Relaxed structures from a DFT study of an adlayer of NH3 on Rh(111)

They can include metastable forms and reference structures, such as a clean host or a free molecule. Learned potentials proposed many of the starting structures, and made any amorphous part.

A slab (H12N4Rh64), relaxed in rev-vdW-DF2 with the first 32 atoms held:
80
Lattice="10.7803 0 0 -5.3901 9.336 0 0 0 22.5" pbc="T T F"
Rh 0 1.556 6
Rh 2.695 1.556 6
Rh 5.39 1.556 6
Rh 8.085 1.556 6
Rh -1.347 3.89 6
Rh 1.347 3.89 6
Rh 4.043 3.89 6
Rh 6.738 3.89 6
Rh -2.695 6.224 6
Rh 0 6.224 6
Rh 2.695 6.224 6
Rh 5.39 6.224 6
Rh -4.043 8.558 6
Rh -1.348 8.558 6
Rh 1.348 8.558 6
Rh 4.043 8.558 6
Rh 1.347 0.778 8.2
Rh 4.043 0.778 8.2
Rh 6.738 0.778 8.2
Rh 9.433 0.778 8.2
Rh 0 3.112 8.2
Rh 2.695 3.112 8.2
Rh 5.39 3.112 8.2
Rh 8.085 3.112 8.2
Rh -1.347 5.446 8.2
Rh 1.347 5.446 8.2
Rh 4.043 5.446 8.2
Rh 6.738 5.446 8.2
Rh -2.695 7.78 8.2
Rh 0 7.78 8.2
Rh 2.695 7.78 8.2
Rh 5.39 7.78 8.2
Rh -0.006 0.009 10.383
Rh 2.689 0.003 10.356
Rh 5.384 0.008 10.383
Rh 8.079 0.003 10.356
Rh -1.347 2.336 10.376
Rh 1.335 2.336 10.377
Rh 4.043 2.336 10.376
Rh 6.726 2.336 10.377
Rh -0.006 4.676 10.383
Rh 2.69 4.671 10.356
Rh 5.384 4.676 10.383
Rh 8.08 4.671 10.356
Rh -1.348 7.005 10.376
Rh 1.335 7.002 10.377
Rh 4.043 7.005 10.376
Rh 6.725 7.002 10.377
Rh 2.685 1.558 12.523
Rh 8.075 1.558 12.523
Rh -1.371 3.901 12.527
Rh 1.353 3.895 12.525
Rh 4.019 3.901 12.527
Rh 6.743 3.895 12.525
Rh -2.705 6.226 12.523
Rh 2.685 6.226 12.523
Rh -4.037 8.56 12.525
Rh -1.371 8.571 12.527
Rh 1.353 8.56 12.525
Rh 4.019 8.571 12.528
Rh -0.007 1.562 12.612
Rh 5.383 1.562 12.612
Rh -0.008 6.23 12.612
Rh 5.382 6.23 12.612
N 0.001 1.577 14.759
N 5.39 1.575 14.759
N -0.052 6.247 14.759
N 5.339 6.244 14.759
H 0.648 0.85 15.083
H 6.047 0.858 15.082
H 4.443 1.376 15.095
H 9.831 1.392 15.096
H 0.322 2.497 15.077
H 5.697 2.5 15.078
H -0.696 5.514 15.073
H 4.679 5.525 15.072
H 6.282 6.048 15.11
H 0.895 6.072 15.111
H -0.387 7.164 15.07
H 5.024 7.168 15.072

A slab (H15N5Rh64), relaxed in rev-vdW-DF2 with the first 32 atoms held:
84
Lattice="10.7803 0 0 -5.3901 9.336 0 0 0 22.5" pbc="T T F"
Rh 0 1.556 6
Rh 2.695 1.556 6
Rh 5.39 1.556 6
Rh 8.085 1.556 6
Rh -1.347 3.89 6
Rh 1.347 3.89 6
Rh 4.043 3.89 6
Rh 6.738 3.89 6
Rh -2.695 6.224 6
Rh 0 6.224 6
Rh 2.695 6.224 6
Rh 5.39 6.224 6
Rh -4.043 8.558 6
Rh -1.348 8.558 6
Rh 1.348 8.558 6
Rh 4.043 8.558 6
Rh 1.347 0.778 8.2
Rh 4.043 0.778 8.2
Rh 6.738 0.778 8.2
Rh 9.433 0.778 8.2
Rh 0 3.112 8.2
Rh 2.695 3.112 8.2
Rh 5.39 3.112 8.2
Rh 8.085 3.112 8.2
Rh -1.347 5.446 8.2
Rh 1.347 5.446 8.2
Rh 4.043 5.446 8.2
Rh 6.738 5.446 8.2
Rh -2.695 7.78 8.2
Rh 0 7.78 8.2
Rh 2.695 7.78 8.2
Rh 5.39 7.78 8.2
Rh 1.342 2.337 10.345
Rh 2.695 0.001 10.367
Rh 8.083 0.007 10.411
Rh 10.766 0.002 10.375
Rh 4.042 2.341 10.377
Rh 6.734 2.332 10.376
Rh 9.422 2.33 10.375
Rh -2.697 4.672 10.352
Rh -0.004 4.677 10.368
Rh 2.693 4.674 10.376
Rh 5.374 4.664 10.367
Rh -4.046 7.008 10.352
Rh -1.347 7.01 10.408
Rh 1.334 7.005 10.381
Rh 4.032 7.01 10.375
Rh -0.008 9.333 10.383
Rh 0.012 1.572 12.528
Rh 2.667 1.575 12.514
Rh 5.379 1.559 12.525
Rh -1.359 3.898 12.508
Rh 1.334 3.873 12.517
Rh 6.731 3.916 12.518
Rh -2.729 6.216 12.531
Rh 2.689 6.236 12.525
Rh 5.398 6.217 12.513
Rh -4.051 8.559 12.514
Rh 1.337 8.563 12.534
Rh 8.075 1.579 12.615
Rh 4.034 3.895 12.609
Rh -0.002 6.212 12.61
Rh -1.369 8.578 12.61
Rh 4.051 8.552 12.608
N 8.035 1.849 14.762
N 3.97 3.905 14.762
N 0.021 5.959 14.759
N 4.252 8.412 14.759
N -1.583 8.745 14.758
H 3.275 0.276 14.902
H 7.588 2.765 14.899
H 0.495 5.061 14.912
H 4.793 7.553 14.918
H 8.989 1.89 15.137
H 3.223 3.268 15.059
H 4.876 3.598 15.127
H 3.767 4.86 15.073
H -0.939 5.891 15.114
H -2.132 7.956 15.116
H 4.789 9.211 15.114
H 7.477 1.12 15.22
H 0.545 6.71 15.222
H 3.337 8.336 15.217
H -0.673 8.818 15.224

A slab (H15N5Rh64), relaxed in rev-vdW-DF2 with the first 32 atoms held:
84
Lattice="10.7803 0 0 -5.3901 9.336 0 0 0 22.5" pbc="T T F"
Rh 0 1.556 6
Rh 2.695 1.556 6
Rh 5.39 1.556 6
Rh 8.085 1.556 6
Rh -1.347 3.89 6
Rh 1.347 3.89 6
Rh 4.043 3.89 6
Rh 6.738 3.89 6
Rh -2.695 6.224 6
Rh 0 6.224 6
Rh 2.695 6.224 6
Rh 5.39 6.224 6
Rh -4.043 8.558 6
Rh -1.348 8.558 6
Rh 1.348 8.558 6
Rh 4.043 8.558 6
Rh 1.347 0.778 8.2
Rh 4.043 0.778 8.2
Rh 6.738 0.778 8.2
Rh 9.433 0.778 8.2
Rh 0 3.112 8.2
Rh 2.695 3.112 8.2
Rh 5.39 3.112 8.2
Rh 8.085 3.112 8.2
Rh -1.347 5.446 8.2
Rh 1.347 5.446 8.2
Rh 4.043 5.446 8.2
Rh 6.738 5.446 8.2
Rh -2.695 7.78 8.2
Rh 0 7.78 8.2
Rh 2.695 7.78 8.2
Rh 5.39 7.78 8.2
Rh 5.381 4.673 10.346
Rh 0.003 0.001 10.368
Rh 2.684 -0.001 10.377
Rh 5.383 0.01 10.372
Rh 8.079 0.003 10.352
Rh -1.349 2.349 10.377
Rh 1.344 2.341 10.374
Rh 4.038 2.335 10.378
Rh 6.73 2.334 10.378
Rh -0.003 4.663 10.414
Rh 2.682 4.677 10.407
Rh 8.082 4.667 10.368
Rh -1.351 7.001 10.354
Rh 1.343 6.996 10.374
Rh 4.035 7.005 10.375
Rh 6.731 7.01 10.372
Rh -0.018 1.549 12.523
Rh 2.69 1.544 12.52
Rh 8.088 1.546 12.522
Rh 4.055 3.897 12.526
Rh 6.704 3.903 12.516
Rh -2.705 6.236 12.516
Rh 5.389 6.214 12.521
Rh -0.028 6.252 12.537
Rh -1.349 8.553 12.524
Rh 1.337 8.569 12.515
Rh 4.026 8.582 12.517
Rh 5.387 1.557 12.61
Rh -1.381 3.895 12.611
Rh 1.346 3.885 12.603
Rh 2.694 6.244 12.608
Rh -4.053 8.556 12.606
N 5.453 1.531 14.76
N 1.48 3.622 14.762
N -1.683 3.977 14.757
N 2.75 6.535 14.756
N -4.088 8.464 14.757
H 8.08 4.084 14.863
H 3.15 7.475 14.873
H 6.354 1.128 15.039
H 1.046 2.709 14.952
H 2.486 3.551 14.962
H -4.229 7.483 15.022
H 4.684 0.951 15.109
H 5.367 2.494 15.102
H -1.224 4.807 15.149
H 1.8 6.533 15.145
H -3.19 8.801 15.12
H -4.861 9.044 15.099
H -1.38 3.114 15.221
H 3.355 5.847 15.216
H 1.049 4.351 15.341

A slab (H15N5Rh64), relaxed in rev-vdW-DF2 with the first 32 atoms held:
84
Lattice="10.7803 0 0 -5.3901 9.336 0 0 0 22.5" pbc="T T F"
Rh 0 1.556 6
Rh 2.695 1.556 6
Rh 5.39 1.556 6
Rh 8.085 1.556 6
Rh -1.347 3.89 6
Rh 1.347 3.89 6
Rh 4.043 3.89 6
Rh 6.738 3.89 6
Rh -2.695 6.224 6
Rh 0 6.224 6
Rh 2.695 6.224 6
Rh 5.39 6.224 6
Rh -4.043 8.558 6
Rh -1.348 8.558 6
Rh 1.348 8.558 6
Rh 4.043 8.558 6
Rh 1.347 0.778 8.2
Rh 4.043 0.778 8.2
Rh 6.738 0.778 8.2
Rh 9.433 0.778 8.2
Rh 0 3.112 8.2
Rh 2.695 3.112 8.2
Rh 5.39 3.112 8.2
Rh 8.085 3.112 8.2
Rh -1.347 5.446 8.2
Rh 1.347 5.446 8.2
Rh 4.043 5.446 8.2
Rh 6.738 5.446 8.2
Rh -2.695 7.78 8.2
Rh 0 7.78 8.2
Rh 2.695 7.78 8.2
Rh 5.39 7.78 8.2
Rh 1.342 2.339 10.344
Rh 8.076 0.009 10.374
Rh 10.771 0.001 10.354
Rh 4.045 2.34 10.372
Rh 6.735 2.336 10.38
Rh 9.422 2.335 10.375
Rh -0.006 4.675 10.368
Rh 2.696 4.673 10.38
Rh 5.377 4.674 10.41
Rh 8.077 4.674 10.355
Rh -1.347 7.009 10.406
Rh 1.334 7.001 10.378
Rh 4.038 7 10.374
Rh 6.734 7.003 10.373
Rh -2.692 9.333 10.363
Rh -0.01 9.334 10.382
Rh 0.011 1.559 12.527
Rh 2.664 1.568 12.506
Rh 5.387 1.557 12.525
Rh -1.361 3.892 12.515
Rh 1.33 3.871 12.513
Rh 6.744 3.897 12.535
Rh -2.709 6.215 12.526
Rh 2.68 6.244 12.53
Rh -4.064 8.581 12.514
Rh 1.348 8.564 12.528
Rh 4.034 8.57 12.518
Rh 8.087 1.56 12.611
Rh 4.026 3.886 12.608
Rh -0.001 6.213 12.609
Rh 5.386 6.242 12.604
Rh -1.367 8.578 12.61
N 8.19 1.57 14.758
N 3.862 3.709 14.762
N 0.063 5.971 14.758
N 5.444 6.499 14.753
N -1.532 8.763 14.764
H 3.196 0.2 14.908
H 3.19 2.946 14.91
H 0.559 5.082 14.903
H 5.951 7.381 14.897
H 9.176 1.477 15.023
H 7.648 0.778 15.119
H 7.811 2.459 15.1
H -0.887 5.881 15.135
H 4.494 6.601 15.128
H 4.772 3.453 15.161
H 3.492 4.563 15.191
H 5.954 5.731 15.203
H 0.583 6.734 15.205
H -1.919 7.913 15.185
H -0.623 9.003 15.174

A slab (H15N5Rh64), relaxed in rev-vdW-DF2 with the first 32 atoms held:
84
Lattice="10.7803 0 0 -5.3901 9.336 0 0 0 22.5" pbc="T T F"
Rh 0 1.556 6
Rh 2.695 1.556 6
Rh 5.39 1.556 6
Rh 8.085 1.556 6
Rh -1.347 3.89 6
Rh 1.347 3.89 6
Rh 4.043 3.89 6
Rh 6.738 3.89 6
Rh -2.695 6.224 6
Rh 0 6.224 6
Rh 2.695 6.224 6
Rh 5.39 6.224 6
Rh -4.043 8.558 6
Rh -1.348 8.558 6
Rh 1.348 8.558 6
Rh 4.043 8.558 6
Rh 1.347 0.778 8.2
Rh 4.043 0.778 8.2
Rh 6.738 0.778 8.2
Rh 9.433 0.778 8.2
Rh 0 3.112 8.2
Rh 2.695 3.112 8.2
Rh 5.39 3.112 8.2
Rh 8.085 3.112 8.2
Rh -1.347 5.446 8.2
Rh 1.347 5.446 8.2
Rh 4.043 5.446 8.2
Rh 6.738 5.446 8.2
Rh -2.695 7.78 8.2
Rh 0 7.78 8.2
Rh 2.695 7.78 8.2
Rh 5.39 7.78 8.2
Rh 8.076 4.673 10.345
Rh 2.698 0.001 10.368
Rh 5.379 -0.001 10.377
Rh 8.078 0.01 10.372
Rh 10.775 0.003 10.352
Rh 1.346 2.349 10.377
Rh 4.039 2.341 10.374
Rh 6.733 2.335 10.378
Rh 9.425 2.334 10.378
Rh -0.003 4.667 10.368
Rh 2.692 4.663 10.414
Rh 5.377 4.678 10.407
Rh -1.354 7.01 10.372
Rh 1.344 7.001 10.354
Rh 4.039 6.996 10.374
Rh 6.73 7.005 10.375
Rh 0.002 1.546 12.522
Rh 2.677 1.549 12.523
Rh 5.385 1.544 12.521
Rh -1.382 3.903 12.516
Rh 6.75 3.897 12.526
Rh -2.697 6.214 12.521
Rh -0.01 6.236 12.516
Rh 2.667 6.252 12.537
Rh -4.059 8.582 12.517
Rh 1.346 8.553 12.524
Rh 4.032 8.569 12.515
Rh 8.082 1.557 12.61
Rh 1.314 3.895 12.611
Rh 4.041 3.885 12.603
Rh 5.389 6.244 12.608
Rh -1.358 8.555 12.606
N 8.142 1.533 14.76
N 4.174 3.624 14.762
N 1.011 3.978 14.757
N 5.445 6.536 14.756
N -1.389 8.458 14.758
H -0.006 4.088 14.862
H 5.849 7.475 14.873
H 9.03 1.104 15.043
H 3.738 2.713 14.953
H 5.179 3.551 14.963
H -1.59 7.486 15.018
H 7.355 0.978 15.108
H 8.084 2.499 15.099
H 1.472 4.806 15.149
H 4.495 6.538 15.144
H -0.47 8.735 15.116
H -2.123 9.083 15.107
H 1.311 3.114 15.222
H 6.047 5.846 15.217
H 3.744 4.355 15.339

A slab (H18N6Rh64), relaxed in rev-vdW-DF2 with the first 32 atoms held:
88
Lattice="10.7803 0 0 -5.3901 9.336 0 0 0 22.5" pbc="T T F"
Rh 0 1.556 6
Rh 2.695 1.556 6
Rh 5.39 1.556 6
Rh 8.085 1.556 6
Rh -1.347 3.89 6
Rh 1.347 3.89 6
Rh 4.043 3.89 6
Rh 6.738 3.89 6
Rh -2.695 6.224 6
Rh 0 6.224 6
Rh 2.695 6.224 6
Rh 5.39 6.224 6
Rh -4.043 8.558 6
Rh -1.348 8.558 6
Rh 1.348 8.558 6
Rh 4.043 8.558 6
Rh 1.347 0.778 8.2
Rh 4.043 0.778 8.2
Rh 6.738 0.778 8.2
Rh 9.433 0.778 8.2
Rh 0 3.112 8.2
Rh 2.695 3.112 8.2
Rh 5.39 3.112 8.2
Rh 8.085 3.112 8.2
Rh -1.347 5.446 8.2
Rh 1.347 5.446 8.2
Rh 4.043 5.446 8.2
Rh 6.738 5.446 8.2
Rh -2.695 7.78 8.2
Rh 0 7.78 8.2
Rh 2.695 7.78 8.2
Rh 5.39 7.78 8.2
Rh 2.695 -0.001 10.363
Rh 8.081 0.011 10.373
Rh 10.772 0.01 10.376
Rh 1.335 2.334 10.364
Rh 4.039 2.344 10.362
Rh 6.73 2.339 10.371
Rh 9.423 2.33 10.401
Rh -0.006 4.67 10.37
Rh 2.695 4.672 10.376
Rh 5.378 4.678 10.404
Rh 8.079 4.671 10.351
Rh -1.346 7.008 10.402
Rh 1.336 7.001 10.373
Rh 4.042 7.002 10.373
Rh 6.735 7.005 10.369
Rh -0.009 9.333 10.376
Rh 2.688 1.566 12.511
Rh 5.37 1.557 12.512
Rh -1.369 3.906 12.523
Rh 1.339 3.885 12.512
Rh 6.744 3.901 12.528
Rh -2.706 6.216 12.524
Rh 2.683 6.243 12.529
Rh -4.051 8.566 12.514
Rh 1.349 8.559 12.52
Rh 4.026 8.559 12.522
Rh 0.002 1.559 12.601
Rh 8.059 1.56 12.608
Rh 4.03 3.89 12.599
Rh 0.001 6.216 12.604
Rh 5.388 6.24 12.601
Rh -1.361 8.573 12.605
N 0.134 1.583 14.764
N 7.785 1.56 14.761
N 3.948 3.759 14.762
N 0.119 6.008 14.76
N 5.495 6.475 14.757
N -1.469 8.707 14.767
H 3.408 0.244 14.937
H 6.763 1.536 14.864
H 3.449 2.88 14.943
H 0.637 5.129 14.882
H 5.991 7.368 14.87
H 1.143 1.605 14.956
H -0.305 2.429 15.143
H -2.001 7.918 15.149
H -0.274 0.733 15.169
H 8.188 0.721 15.195
H 8.145 2.424 15.183
H 4.895 3.702 15.154
H 3.42 4.542 15.163
H 6.048 5.724 15.186
H -0.814 5.911 15.178
H 4.56 6.554 15.173
H 0.654 6.776 15.181
H -0.535 8.771 15.187

A slab (H18N6Rh64), relaxed in rev-vdW-DF2 with the first 32 atoms held:
88
Lattice="10.7803 0 0 -5.3901 9.336 0 0 0 22.5" pbc="T T F"
Rh 0 1.556 6
Rh 2.695 1.556 6
Rh 5.39 1.556 6
Rh 8.085 1.556 6
Rh -1.347 3.89 6
Rh 1.347 3.89 6
Rh 4.043 3.89 6
Rh 6.738 3.89 6
Rh -2.695 6.224 6
Rh 0 6.224 6
Rh 2.695 6.224 6
Rh 5.39 6.224 6
Rh -4.043 8.558 6
Rh -1.348 8.558 6
Rh 1.348 8.558 6
Rh 4.043 8.558 6
Rh 1.347 0.778 8.2
Rh 4.043 0.778 8.2
Rh 6.738 0.778 8.2
Rh 9.433 0.778 8.2
Rh 0 3.112 8.2
Rh 2.695 3.112 8.2
Rh 5.39 3.112 8.2
Rh 8.085 3.112 8.2
Rh -1.347 5.446 8.2
Rh 1.347 5.446 8.2
Rh 4.043 5.446 8.2
Rh 6.738 5.446 8.2
Rh -2.695 7.78 8.2
Rh 0 7.78 8.2
Rh 2.695 7.78 8.2
Rh 5.39 7.78 8.2
Rh -0.005 4.67 10.34
Rh 0.001 0.002 10.374
Rh 2.688 0.005 10.443
Rh 5.378 0.005 10.375
Rh 8.078 0.01 10.363
Rh 1.349 2.329 10.368
Rh 4.038 2.331 10.374
Rh 6.738 2.341 10.403
Rh 9.421 2.334 10.373
Rh 2.693 4.674 10.371
Rh 5.391 4.667 10.362
Rh 8.075 4.665 10.373
Rh -4.045 7.011 10.371
Rh -1.356 7.016 10.369
Rh 1.343 7.007 10.371
Rh 4.028 6.998 10.366
Rh -0.013 1.576 12.52
Rh 5.384 1.563 12.527
Rh -1.336 3.905 12.528
Rh 1.317 3.908 12.505
Rh 4.039 3.904 12.513
Rh -2.694 6.218 12.513
Rh -0.014 6.202 12.51
Rh 5.371 6.231 12.508
Rh 4.021 8.55 12.507
Rh 1.351 8.57 12.514
Rh 2.685 1.585 12.612
Rh 8.09 1.554 12.601
Rh 6.727 3.91 12.608
Rh 2.681 6.226 12.61
Rh -1.335 8.547 12.615
Rh -4.071 8.553 12.61
N 8.268 1.433 14.76
N 2.644 1.998 14.768
H 3.27 2.814 14.836
N 6.664 4.135 14.764
N 2.541 6.182 14.767
H 5.455 8.016 14.809
N -1.036 8.319 14.773
N -4.36 8.375 14.771
H 8.75 0.539 14.916
H 6.115 4.992 14.903
H -0.898 7.306 14.898
H 1.689 2.298 15.001
H 1.703 5.638 15.005
H -0.15 8.804 14.967
H 8.857 2.201 15.101
H 7.612 4.272 15.135
H 2.45 7.144 15.11
H 7.355 1.414 15.228
H 6.186 3.349 15.218
H 3.38 5.738 15.153
H -3.734 7.67 15.176
H -4.316 9.258 15.292
H 2.971 1.276 15.42
H -1.76 8.646 15.422

A slab (H18N6Rh64), relaxed in rev-vdW-DF2 with the first 32 atoms held:
88
Lattice="10.7803 0 0 -5.3901 9.336 0 0 0 22.5" pbc="T T F"
Rh 0 1.556 6
Rh 2.695 1.556 6
Rh 5.39 1.556 6
Rh 8.085 1.556 6
Rh -1.347 3.89 6
Rh 1.347 3.89 6
Rh 4.043 3.89 6
Rh 6.738 3.89 6
Rh -2.695 6.224 6
Rh 0 6.224 6
Rh 2.695 6.224 6
Rh 5.39 6.224 6
Rh -4.043 8.558 6
Rh -1.348 8.558 6
Rh 1.348 8.558 6
Rh 4.043 8.558 6
Rh 1.347 0.778 8.2
Rh 4.043 0.778 8.2
Rh 6.738 0.778 8.2
Rh 9.433 0.778 8.2
Rh 0 3.112 8.2
Rh 2.695 3.112 8.2
Rh 5.39 3.112 8.2
Rh 8.085 3.112 8.2
Rh -1.347 5.446 8.2
Rh 1.347 5.446 8.2
Rh 4.043 5.446 8.2
Rh 6.738 5.446 8.2
Rh -2.695 7.78 8.2
Rh 0 7.78 8.2
Rh 2.695 7.78 8.2
Rh 5.39 7.78 8.2
Rh -2.697 4.674 10.34
Rh 2.693 4.674 10.34
Rh 2.688 0.002 10.373
Rh 5.375 0.006 10.406
Rh 8.078 0.002 10.373
Rh 10.765 0.006 10.406
Rh -1.347 2.332 10.373
Rh 1.338 2.331 10.36
Rh 4.043 2.332 10.373
Rh 6.728 2.331 10.36
Rh -0.006 4.673 10.373
Rh 5.384 4.673 10.373
Rh -1.346 7.01 10.396
Rh 1.335 7.008 10.376
Rh 4.045 7.01 10.396
Rh 6.726 7.008 10.376
Rh 2.68 1.581 12.52
Rh 8.07 1.581 12.52
Rh -1.376 3.904 12.521
Rh 1.363 3.896 12.505
Rh 4.014 3.904 12.521
Rh 6.753 3.896 12.505
Rh -2.706 6.213 12.517
Rh 2.684 6.213 12.517
Rh -4.053 8.562 12.523
Rh 1.337 8.562 12.523
Rh -0.003 1.58 12.602
Rh 5.387 1.58 12.602
Rh 0.003 6.212 12.607
Rh 5.393 6.212 12.607
Rh -1.365 8.569 12.604
Rh 4.025 8.569 12.604
N 0.112 1.838 14.757
N 5.502 1.843 14.757
N 0.116 5.98 14.764
N 5.507 5.984 14.763
N -1.69 8.579 14.762
N 3.695 8.579 14.763
H 3.121 0.075 14.941
H 8.506 0.074 14.939
H 0.812 2.582 14.876
H 6.201 2.588 14.872
H 0.831 5.252 14.891
H 6.223 5.258 14.894
H 3.128 7.742 14.95
H -2.256 7.742 14.952
H -0.793 2.15 15.129
H 4.598 2.155 15.129
H -0.785 5.649 15.129
H 4.606 5.654 15.129
H 0.445 0.992 15.233
H 5.838 1 15.237
H 0.425 6.834 15.239
H 5.814 6.841 15.235
H -0.856 8.59 15.362
H 4.525 8.59 15.368

A slab (H18N6Rh64), relaxed in rev-vdW-DF2 with the first 32 atoms held:
88
Lattice="10.7803 0 0 -5.3901 9.336 0 0 0 22.5" pbc="T T F"
Rh 0 1.556 6
Rh 2.695 1.556 6
Rh 5.39 1.556 6
Rh 8.085 1.556 6
Rh -1.347 3.89 6
Rh 1.347 3.89 6
Rh 4.043 3.89 6
Rh 6.738 3.89 6
Rh -2.695 6.224 6
Rh 0 6.224 6
Rh 2.695 6.224 6
Rh 5.39 6.224 6
Rh -4.043 8.558 6
Rh -1.348 8.558 6
Rh 1.348 8.558 6
Rh 4.043 8.558 6
Rh 1.347 0.778 8.2
Rh 4.043 0.778 8.2
Rh 6.738 0.778 8.2
Rh 9.433 0.778 8.2
Rh 0 3.112 8.2
Rh 2.695 3.112 8.2
Rh 5.39 3.112 8.2
Rh 8.085 3.112 8.2
Rh -1.347 5.446 8.2
Rh 1.347 5.446 8.2
Rh 4.043 5.446 8.2
Rh 6.738 5.446 8.2
Rh -2.695 7.78 8.2
Rh 0 7.78 8.2
Rh 2.695 7.78 8.2
Rh 5.39 7.78 8.2
Rh 8.08 0 10.34
Rh 5.382 4.672 10.34
Rh 0.001 0 10.364
Rh 5.385 0.007 10.372
Rh -1.349 2.346 10.368
Rh 1.34 2.343 10.372
Rh 4.038 2.335 10.37
Rh 6.729 2.335 10.374
Rh -2.691 4.668 10.37
Rh -0.005 4.673 10.445
Rh 2.677 4.678 10.405
Rh -4.046 7.012 10.364
Rh -1.348 7 10.372
Rh 1.341 6.993 10.401
Rh 4.036 7.004 10.373
Rh -2.708 9.334 10.365
Rh -0.02 1.546 12.517
Rh 2.692 1.541 12.51
Rh 8.081 1.538 12.512
Rh 4.059 3.895 12.519
Rh 6.705 3.906 12.512
Rh -2.729 6.231 12.518
Rh 5.397 6.214 12.511
Rh -1.366 8.582 12.508
Rh 1.35 8.581 12.515
Rh 4.02 8.582 12.514
Rh 5.388 1.562 12.609
Rh -1.382 3.881 12.612
Rh 1.354 3.872 12.608
Rh -0.026 6.25 12.614
Rh 2.711 6.238 12.614
Rh -4.06 8.558 12.601
N 5.44 1.614 14.765
N 1.548 3.508 14.768
N -1.735 3.691 14.766
N 3.022 6.443 14.771
N -0.262 6.636 14.773
N -4.154 8.522 14.759
H 1.128 2.577 14.897
H 8.975 2.678 14.931
H 2.564 3.425 14.909
H 8.123 4.121 14.916
H 3.946 6.022 14.936
H -1.282 6.718 14.891
H 3.082 7.458 14.928
H 0.15 7.572 14.891
H -5.014 9.002 15.045
H 4.611 1.137 15.135
H 6.297 1.139 15.07
H 5.449 2.598 15.055
H -4.174 7.54 15.054
H -3.33 8.997 15.142
H -1.056 4.1 15.418
H 2.338 6.035 15.418
H 1.155 4.161 15.461
H 0.117 6.002 15.492

A slab (H21N7Rh64), relaxed in rev-vdW-DF2 with the first 32 atoms held:
92
Lattice="10.7803 0 0 -5.3901 9.336 0 0 0 22.5" pbc="T T F"
Rh 0 1.556 6
Rh 2.695 1.556 6
Rh 5.39 1.556 6
Rh 8.085 1.556 6
Rh -1.347 3.89 6
Rh 1.347 3.89 6
Rh 4.043 3.89 6
Rh 6.738 3.89 6
Rh -2.695 6.224 6
Rh 0 6.224 6
Rh 2.695 6.224 6
Rh 5.39 6.224 6
Rh -4.043 8.558 6
Rh -1.348 8.558 6
Rh 1.348 8.558 6
Rh 4.043 8.558 6
Rh 1.347 0.778 8.2
Rh 4.043 0.778 8.2
Rh 6.738 0.778 8.2
Rh 9.433 0.778 8.2
Rh 0 3.112 8.2
Rh 2.695 3.112 8.2
Rh 5.39 3.112 8.2
Rh 8.085 3.112 8.2
Rh -1.347 5.446 8.2
Rh 1.347 5.446 8.2
Rh 4.043 5.446 8.2
Rh 6.738 5.446 8.2
Rh -2.695 7.78 8.2
Rh 0 7.78 8.2
Rh 2.695 7.78 8.2
Rh 5.39 7.78 8.2
Rh 0 0.005 10.37
Rh 2.688 0.004 10.436
Rh 5.377 0.004 10.367
Rh 8.079 0.008 10.357
Rh 1.343 2.331 10.366
Rh 4.036 2.33 10.369
Rh 6.74 2.341 10.4
Rh 9.42 2.343 10.403
Rh -0.009 4.668 10.357
Rh 2.691 4.677 10.362
Rh 5.391 4.668 10.359
Rh 8.077 4.662 10.4
Rh -4.042 7.01 10.365
Rh -1.357 7.011 10.371
Rh 1.347 7.003 10.361
Rh 4.032 7 10.362
Rh -0.009 1.561 12.524
Rh 5.38 1.56 12.517
Rh 1.345 3.907 12.502
Rh 4.027 3.901 12.502
Rh -2.705 6.231 12.516
Rh -0.001 6.224 12.503
Rh 5.373 6.234 12.504
Rh 1.344 8.559 12.505
Rh 4.025 8.551 12.5
Rh 8.077 1.544 12.602
Rh 2.688 1.581 12.608
Rh -1.34 3.9 12.603
Rh 6.71 3.908 12.615
Rh 2.687 6.229 12.607
Rh -1.337 8.548 12.61
Rh -4.071 8.556 12.607
H 7.752 0.265 14.846
N 8.146 1.213 14.769
N 2.607 1.935 14.773
H 3.019 2.876 14.847
N 6.357 4.015 14.779
N -1.113 4.158 14.769
H 5.762 4.853 14.845
N 2.67 6.237 14.776
H 5.407 8.231 14.841
N -4.351 8.336 14.773
N -1.023 8.447 14.776
H -0.095 4.278 14.863
H -0.427 7.612 14.865
H 9.138 1.175 15.035
H 1.612 1.995 15.03
H 5.789 3.194 15.027
H -1.57 5.047 15.008
H -3.912 7.448 15.049
H -0.469 9.273 15.037
H 2.179 5.398 15.103
H 3.638 6.235 15.115
H 2.183 7.08 15.1
H 3.112 1.298 15.4
H 7.62 1.844 15.385
H -1.421 3.404 15.393
H 7.153 4.119 15.419
H -1.84 8.343 15.388
H -4.054 9.102 15.389
